Relaxed structures: Pd(111) on KMgF3(110) (cubic perovskite structure)

The metal film is strained to fit the substrate, and the learned potential PET-MAD placed it. DFT then relaxed the substrate's upper half and the film's two nearest planes, with the rest of the film rigid.

The substrate's slab alone (45 F, 15 K and 15 Mg atoms), relaxed in r2SCAN+rVV10:
75
Lattice="-5.6033 0 0 0 -19.8106 0 0 0 27.762" pbc="T T F"
F -1.379 -17.832 5.5
F -1.379 -13.869 5.5
F -1.379 -9.907 5.5
F -1.379 -5.945 5.5
F -1.379 -1.983 5.5
K -0.12 -15.851 6.448
K -0.12 -11.889 6.448
K -0.12 -7.927 6.448
K -0.12 -3.965 6.448
K -0.12 -0.002 6.448
F -2.992 -15.85 6.668
F -2.992 -11.888 6.668
F -2.992 -7.926 6.668
F -2.992 -3.963 6.668
F -2.992 -0.001 6.668
Mg -2.749 -17.831 6.76
Mg -2.749 -13.869 6.76
Mg -2.749 -9.907 6.76
Mg -2.749 -5.945 6.76
Mg -2.749 -1.982 6.76
F -4.391 -17.831 7.838
F -4.391 -13.868 7.838
F -4.391 -9.906 7.838
F -4.391 -5.944 7.838
F -4.391 -1.982 7.838
F -1.559 -17.83 8.272
F -1.559 -13.868 8.272
F -1.559 -9.906 8.272
F -1.559 -5.944 8.272
F -1.559 -1.981 8.272
Mg 0 -17.83 9.455
K -2.802 -15.848 9.455
F 0 -15.848 9.455
Mg 0 -13.867 9.455
K -2.802 -11.886 9.455
F 0 -11.886 9.455
Mg 0 -9.905 9.455
K -2.802 -7.924 9.455
F 0 -7.924 9.455
Mg 0 -5.943 9.455
K -2.802 -3.962 9.455
F 0 -3.962 9.455
Mg 0 -1.981 9.455
K -2.802 0 9.455
F 0 0 9.455
F -4.044 -17.83 10.638
F -4.044 -13.868 10.638
F -4.044 -9.906 10.638
F -4.044 -5.944 10.638
F -4.044 -1.981 10.638
F -1.213 -17.831 11.072
F -1.213 -13.868 11.072
F -1.213 -9.906 11.072
F -1.213 -5.944 11.072
F -1.213 -1.982 11.072
Mg -2.856 -17.831 12.15
F -2.613 -15.85 12.241
Mg -2.856 -13.869 12.15
F -2.613 -11.887 12.241
Mg -2.856 -9.906 12.15
F -2.613 -7.925 12.241
Mg -2.856 -5.944 12.15
F -2.613 -3.963 12.241
Mg -2.856 -1.982 12.15
F -2.613 -0.001 12.241
K -5.484 -15.85 12.459
K -5.484 -11.888 12.459
K -5.484 -7.926 12.459
K -5.484 -3.964 12.459
K -5.484 -0.002 12.459
F -4.225 -17.831 13.409
F -4.225 -13.869 13.409
F -4.225 -9.907 13.409
F -4.225 -5.945 13.409
F -4.225 -1.983 13.409

The strained film alone (64 Pd atoms), relaxed in r2SCAN+rVV10:
64
Lattice="-5.6033 0 0 0 -19.8106 0 0 0 27.762" pbc="T T F"
Pd -4.848 -18.317 15.697
Pd -2.047 -18.317 15.697
Pd -3.447 -15.841 15.697
Pd -0.646 -15.841 15.697
Pd -4.848 -13.364 15.697
Pd -2.047 -13.364 15.697
Pd -3.447 -10.888 15.697
Pd -0.646 -10.888 15.697
Pd -4.848 -8.412 15.697
Pd -2.047 -8.412 15.697
Pd -3.447 -5.935 15.697
Pd -0.646 -5.935 15.697
Pd -4.848 -3.459 15.697
Pd -2.047 -3.459 15.697
Pd -3.447 -0.983 15.697
Pd -0.646 -0.983 15.697
Pd -3.449 -19.15 17.899
Pd -0.647 -19.15 17.899
Pd -4.849 -16.674 17.899
Pd -2.048 -16.674 17.899
Pd -3.449 -14.198 17.899
Pd -0.647 -14.198 17.899
Pd -4.849 -11.721 17.899
Pd -2.048 -11.721 17.899
Pd -3.449 -9.245 17.899
Pd -0.647 -9.245 17.899
Pd -4.849 -6.769 17.899
Pd -2.048 -6.769 17.899
Pd -3.449 -4.292 17.899
Pd -0.647 -4.292 17.899
Pd -4.849 -1.816 17.899
Pd -2.048 -1.816 17.899
Pd -3.448 -17.506 20.067
Pd -0.646 -17.506 20.067
Pd -4.849 -15.03 20.067
Pd -2.047 -15.03 20.067
Pd -3.448 -12.554 20.067
Pd -0.646 -12.554 20.067
Pd -4.849 -10.077 20.067
Pd -2.047 -10.077 20.067
Pd -3.448 -7.601 20.067
Pd -0.646 -7.601 20.067
Pd -4.849 -5.125 20.067
Pd -2.047 -5.125 20.067
Pd -3.448 -2.648 20.067
Pd -0.646 -2.648 20.067
Pd -4.849 -0.172 20.067
Pd -2.047 -0.172 20.067
Pd -4.849 -18.332 22.314
Pd -2.047 -18.332 22.314
Pd -3.448 -15.855 22.314
Pd -0.646 -15.855 22.314
Pd -4.849 -13.379 22.314
Pd -2.047 -13.379 22.314
Pd -3.448 -10.903 22.314
Pd -0.646 -10.903 22.314
Pd -4.849 -8.426 22.314
Pd -2.047 -8.426 22.314
Pd -3.448 -5.95 22.314
Pd -0.646 -5.95 22.314
Pd -4.849 -3.474 22.314
Pd -2.047 -3.474 22.314
Pd -3.448 -0.997 22.314
Pd -0.646 -0.997 22.314
